Computed properties of KBaTeF (P4/nmm)

This crystal was built from NaBaTeF (P4/nmm; itself a constructed crystal) by replacing Na by K.

Structure relaxed by HSE06 in the program VASP. Also run on that structure: LMBJ (VASP). Relaxed separately: r2SCAN (VASP) and the machine-learned potential PET-MAD-S 1.6+D3(BJ).

Computing times, on virtual CPUs of a shared Intel Xeon server
Method | k-points | One run
HSE06 (VASP) | 4×4×2 | 7 min on 8 CPUs
r2SCAN (VASP) | 6×6×3 | 4.6 min on 2 CPUs
LMBJ (VASP) | 6×6×3 | 5.4 min on 1 CPU
RS-DDH (VASP) | 3×3×2 | 79 s on 8 CPUs
PET-MAD-S 1.6+D3(BJ) | n/a | under 1 s on 1 CPU
One run is the wall time to compute the 8-atom cell from scratch, at fixed geometry with those k-points, plus any analysis of its bands, orbitals and charges, which differs between methods. One run of RS-DDH (VASP) leaves out the run for its permittivity. Semilocal runs correct the energies, forces and stresses of HSE06 (VASP) for a coarse k-mesh, and a single run's time leaves them out.

Spin-orbit coupling is left out of the properties listed below, though the crystal holds Te. LMBJ is a local form of the modified Becke-Johnson model potential for band gaps. The HSE06 k-mesh is coarse, which can put its gap about 0.05 eV off.

The crystal is tetragonal (P4/nmm). Its primitive cell in fractional coordinates:
a, b, c = 4.812, 4.812, 10.747 Å; α, β, γ = 90°, 90°, 90°
F 0 0 0.5
F 0.5 0.5 0.5
K 0 0 0
K 0.5 0.5 0
Te 0.5 0 0.7767
Te 0 0.5 0.2233
Ba 0.5 0 0.3854
Ba 0 0.5 0.6146

Ba has 4 F at 2.70 and 4 Te at 3.82 Å.

Property | Method and value
Band gap (eV) | HSE06 gives 2.96, r2SCAN gives 2.49, LMBJ gives 3.50
Formation energy (eV/atom) | HSE06 gives −2.345, r2SCAN gives −2.468, PET-MAD-S 1.6+D3(BJ) gives −2.534
Volume per atom (Å³) | HSE06 gives 31.10, r2SCAN gives 30.96, PET-MAD-S 1.6+D3(BJ) gives 30.20
Bulk modulus (GPa) | PET-MAD-S 1.6+D3(BJ) gives 30
Harmonic-mean electron mass (m_e) | r2SCAN gives 0.595, LMBJ gives 0.674

In HSE06 the valence edge is mainly Te p. Local-orbital PBEsol in the program SIESTA disagrees on the harmonic-mean electron mass, giving 0.313 m_e.

At 0 K, PET-MAD-S 1.6+D3(BJ) finds no imaginary vibration in a supercell of 32 atoms.